Relaxed structures: F-43m CdS(100) on Pm-3m SrZrO3(100)

2 cells of CdS(100) on 2 of SrZrO3(100), with [001] along [011]; the film is strained by −0.1% and −0.1% in the plane and +0.2% along its normal. The learned potential PET-MAD placed the film on the substrate, for up to three pairs of terminations. DFT then relaxed up to 6 Å on each side of the interface, with the rest of the substrate held and the rest of the film rigid, and the same atoms of each slab alone.

The interface (16 Cd, 30 O, 16 S, 10 Sr and 10 Zr atoms), relaxed in r2SCAN+rVV10:
82
Lattice="4.1398 4.1398 0 -4.1398 4.1398 0 0 0 56" pbc="T T F"
O 2.052 2.053 6.94
O 2.052 6.193 6.94
Sr -4.128 4.151 7.251
Sr 0.012 4.151 7.251
O -0.002 2.063 9.022
Zr 2.069 2.069 8.965
O -2.073 4.137 9.022
O 2.067 4.137 9.022
O -0.002 6.203 9.022
Zr 2.069 6.209 8.965
O 2.069 2.069 11.097
O 2.069 6.209 11.097
Sr 0 4.137 11.158
Sr 0 8.277 11.158
Zr -2.07 2.07 13.153
O 0 2.07 13.153
Zr 2.07 2.07 13.153
O -2.07 4.14 13.153
O 2.07 4.14 13.153
O 0 6.21 13.153
Sr 0 0 15.223
O -2.07 2.07 15.223
O 2.07 2.07 15.223
Sr 0 4.14 15.223
Zr -2.07 2.07 17.293
O 0 2.07 17.293
Zr 2.07 2.07 17.293
O -2.07 4.14 17.293
O 2.07 4.14 17.293
O 0 6.21 17.293
Sr 0 0 19.363
O -2.07 2.07 19.363
O 2.07 2.07 19.363
Sr 0 4.14 19.363
O 0 1.619 21.274
Zr -2.056 2.067 21.413
Zr 2.056 2.067 21.413
O -1.635 4.144 21.421
O 1.635 4.144 21.421
O 0 6.625 21.54
Sr 0 0.088 23.541
O -1.731 2.068 23.474
O 1.731 2.069 23.474
Sr 0 4.063 23.536
O 0 6.177 25.053
O -2.112 4.144 25.353
O 2.112 4.144 25.354
Zr -2.013 6.213 25.434
Zr 2.013 6.213 25.434
O 0 2.122 25.711
Cd 0 2.081 27.877
S -1.773 6.207 28.342
S 1.773 6.207 28.342
Cd -2.072 4.138 29.802
Cd 2.071 4.138 29.802
S 0 0.014 31.276
S 0 4.123 31.274
Cd 0 2.069 32.737
Cd 0 6.209 32.737
S 2.07 2.069 34.207
S 2.07 6.209 34.207
Cd -2.07 4.139 35.676
Cd 2.07 4.139 35.676
S 0 4.139 37.145
S 4.14 4.139 37.145
Cd 0 2.069 38.614
Cd 0 6.209 38.614
S 2.07 2.069 40.084
S 2.07 6.209 40.084
Cd -2.07 4.139 41.553
Cd 2.07 4.139 41.553
S 0 4.139 43.022
S 4.14 4.139 43.022
Cd 0 2.069 44.491
Cd 0 6.209 44.491
S -2.058 6.215 45.944
S 2.057 6.217 45.945
Cd -2.067 4.146 47.434
Cd 2.064 4.145 47.429
S -0.004 0.27 48.919
S 0 3.899 48.929
Cd -0.003 6.226 49.124

The strained slab of F-43m CdS(100) alone (16 Cd and 16 S atoms), relaxed in r2SCAN+rVV10:
32
Lattice="4.1398 4.1398 0 -4.1398 4.1398 0 0 0 34.56" pbc="T T F"
Cd -0.003 2.074 6.768
S -1.818 6.219 6.97
S 1.813 6.221 6.974
Cd 2.066 4.148 8.464
Cd -2.073 4.151 8.467
S -0.004 0.024 9.952
S -0.003 4.14 9.953
Cd -0.004 2.082 11.406
Cd -0.004 6.222 11.406
S -2.074 2.082 12.875
S 2.066 2.082 12.875
Cd -2.074 4.152 14.344
Cd 2.066 4.152 14.344
S -0.004 0.012 15.813
S -0.004 4.152 15.813
Cd -0.004 2.082 17.283
Cd -0.004 6.222 17.283
S -2.074 2.082 18.752
S 2.066 2.082 18.752
Cd -2.074 4.152 20.221
Cd 2.066 4.152 20.221
S -0.004 0.012 21.69
S -0.004 4.152 21.69
Cd -0.004 2.082 23.16
Cd -0.004 6.222 23.16
S -2.087 2.09 24.613
S 2.078 2.088 24.613
Cd -2.071 4.158 26.102
Cd 2.06 4.158 26.097
S -0.008 0.282 27.587
S -0.004 3.912 27.598
Cd -0.007 6.238 27.793

The interface (16 Cd, 30 O, 16 S, 10 Sr and 10 Zr atoms), relaxed in r2SCAN+rVV10:
82
Lattice="4.1398 4.1398 0 -4.1398 4.1398 0 0 0 56" pbc="T T F"
O 0.002 2.064 7.037
O -2.064 4.136 7.036
O 2.075 4.136 7.036
Zr -2.072 6.205 7.024
O 0.002 6.204 7.037
Zr 2.068 6.205 7.024
Sr -0.008 4.134 8.857
Sr 4.132 4.134 8.857
O -2.065 2.068 8.977
O -2.065 6.208 8.977
Zr -2.069 2.069 11.069
O 0.004 2.07 11.063
O -2.056 4.139 11.066
O 2.084 4.139 11.066
Zr -2.069 6.209 11.069
O 0.004 6.21 11.063
Sr 0 0 13.114
O -2.07 2.07 13.114
O 2.07 2.07 13.114
Sr 0 4.14 13.114
Zr -2.07 2.07 15.184
O 0 2.07 15.184
Zr 2.07 2.07 15.184
O -2.07 4.14 15.184
O 2.07 4.14 15.184
O 0 6.21 15.184
Sr 0 0 17.254
O -2.07 2.07 17.254
O 2.07 2.07 17.254
Sr 0 4.14 17.254
Zr -2.07 2.07 19.324
O 0 2.07 19.324
Zr 2.07 2.07 19.324
O -2.07 4.14 19.324
O 2.07 4.14 19.324
O 0 6.21 19.324
Sr 0.047 0.078 21.34
Sr -0.11 4.128 21.315
O -1.882 2.222 21.401
O -2.169 6.02 21.391
O 1.582 4.155 23.173
O 0.007 6.633 23.248
Zr 2.064 6.135 23.438
Zr -2.033 6.21 23.489
O -0.016 1.67 23.635
O -1.725 4.133 23.659
Sr 0.12 3.936 25.312
Sr 0.134 8.054 25.346
O 2.199 2.595 25.416
O 1.8 6.071 25.532
Cd 2.038 5.418 27.593
S 0.198 0.885 28.222
S -0.272 4.974 28.228
Cd 0.006 2.969 29.738
Cd -0.087 7.094 29.676
S -2.124 2.903 31.149
S 2.047 2.923 31.198
Cd -2.109 4.984 32.63
Cd 2.031 4.984 32.63
S -0.039 0.845 34.099
S -0.039 4.984 34.099
Cd -0.039 2.914 35.569
Cd -0.039 7.054 35.569
S -2.109 2.914 37.038
S 2.031 2.914 37.038
Cd -2.109 4.984 38.507
Cd 2.031 4.984 38.507
S -0.039 0.845 39.976
S -0.039 4.984 39.976
Cd -0.039 2.914 41.445
Cd -0.039 7.054 41.445
S -2.109 2.914 42.915
S 2.031 2.914 42.915
Cd -2.109 4.984 44.384
Cd 2.031 4.984 44.384
S -0.027 0.851 45.837
S -0.052 4.993 45.837
Cd -0.044 2.921 47.322
Cd -0.036 7.061 47.327
S -2.109 2.675 48.822
S 2.027 3.185 48.811
Cd -2.111 5.001 49.017

The interface (16 Cd, 30 O, 16 S, 10 Sr and 10 Zr atoms), relaxed in r2SCAN+rVV10:
82
Lattice="4.1398 4.1398 0 -4.1398 4.1398 0 0 0 57.6" pbc="T T F"
Zr -2.072 6.205 6.648
Zr 2.068 6.205 6.648
O 0.002 2.064 6.662
O -2.064 4.136 6.661
O 2.075 4.136 6.661
O 0.002 6.204 6.662
Sr -0.008 4.134 8.482
Sr 4.132 4.134 8.482
O -2.065 2.068 8.602
O -2.065 6.208 8.602
Zr -2.069 2.069 10.693
O 0.004 2.07 10.688
O -2.056 4.139 10.69
O 2.084 4.139 10.69
Zr -2.069 6.209 10.693
O 0.004 6.21 10.688
Sr 0 0 12.739
O -2.07 2.07 12.739
O 2.07 2.07 12.739
Sr 0 4.14 12.739
Zr -2.07 2.07 14.809
O 0 2.07 14.809
Zr 2.07 2.07 14.809
O -2.07 4.14 14.809
O 2.07 4.14 14.809
O 0 6.21 14.809
Sr 0 0 16.879
O -2.07 2.07 16.879
O 2.07 2.07 16.879
Sr 0 4.14 16.879
Zr -2.07 2.07 18.949
O 0 2.07 18.949
Zr 2.07 2.07 18.949
O -2.07 4.14 18.949
O 2.07 4.14 18.949
O 0 6.21 18.949
Sr -0.116 4.139 20.941
O -2.03 2.261 21.009
Sr -4.113 4.146 20.986
O -2.01 6 21.035
O 1.68 4.123 22.726
O 0.022 1.709 23.052
Zr -2.064 2.077 23.11
Zr 2.07 2.102 23.075
O -0.009 6.602 23.094
O -1.725 4.162 23.275
Sr 0.182 4.19 24.893
Sr 4.016 4.182 24.933
O 2.081 5.669 25.02
O 2.051 2.563 25.24
S -2.022 3.894 26.783
Cd 2.045 2.079 27.418
Cd -2.082 2.358 28.592
S 0.227 2.092 29.395
S -0.244 6.24 29.394
Cd -0.002 0.023 30.862
Cd -0.004 4.167 30.856
S -2.073 4.185 32.325
S 2.067 4.185 32.325
Cd -2.073 2.115 33.795
Cd 2.067 2.115 33.795
S -0.003 2.115 35.264
S -0.003 6.255 35.264
Cd -0.003 0.045 36.733
Cd -0.003 4.185 36.733
S -2.073 4.185 38.202
S 2.067 4.185 38.202
Cd -2.073 2.115 39.672
Cd 2.067 2.115 39.672
S -0.003 2.115 41.141
S -0.003 6.255 41.141
Cd -0.003 0.045 42.61
Cd -0.003 4.185 42.61
S -2.073 4.185 44.079
S 2.067 4.185 44.079
Cd -2.073 2.133 45.536
Cd 2.073 2.094 45.54
S -0.002 2.122 47.009
S 0.001 6.262 47.015
Cd 0.462 4.191 48.419
Cd 3.672 4.198 48.419
S 2.07 4.172 50.174

The strained slab of F-43m CdS(100) alone (16 Cd and 16 S atoms), relaxed in r2SCAN+rVV10:
32
Lattice="4.1398 4.1398 0 -4.1398 4.1398 0 0 0 38.4" pbc="T T F"
S -2.238 4.106 7.23
Cd -2.037 2.508 8.982
Cd -2.034 5.717 8.97
S 0.015 2.053 10.386
S 0.007 6.179 10.388
Cd 0.007 4.115 11.867
Cd 4.107 4.117 11.856
S -2.08 4.115 13.321
S 2.06 4.115 13.321
Cd -2.08 6.185 14.79
Cd 2.06 6.185 14.79
S -0.01 2.046 16.259
S -0.01 6.185 16.259
Cd -0.01 4.115 17.729
Cd -0.01 8.255 17.729
S -2.08 4.115 19.198
S 2.06 4.115 19.198
Cd -2.08 6.185 20.667
Cd 2.06 6.185 20.667
S -0.01 2.046 22.136
S -0.01 6.185 22.136
Cd -0.01 4.115 23.605
Cd -0.01 8.255 23.605
S -2.08 4.115 25.075
S 2.06 4.115 25.075
Cd -2.075 6.164 26.535
Cd 2.06 6.203 26.532
S -0.009 2.053 28.005
S -0.006 6.193 28.011
Cd 0.455 4.121 29.414
Cd 3.665 4.129 29.414
S 2.062 4.103 31.17
